Relaxed surfaces of Bi2Ge2S5 (P-3m1)

Miller indices refer to the conventional cell with roughly a = 4.0 Å, c = 16.5 Å. A slab's termination, or an adsorbate's site, needn't be the most stable one. Unless it was free, the lattice is the bulk crystal's, which may come from another functional.

A (0001) slab (Bi2Ge2S5), relaxed in r2SCAN+rVV10 with the first 3 atoms held:
9
Lattice="3.925 0 0 -1.9625 3.3991 0 0 0 27.2952" pbc="T T F"
Ge 1.962 1.133 12.127
S 0 0 13.648
Ge 0 2.266 15.168
S 1.962 1.133 7.234
Bi 0 0 8.709
S 0 2.266 10.638
S 1.962 1.133 16.657
Bi 0 0 18.587
S 0 2.266 20.061
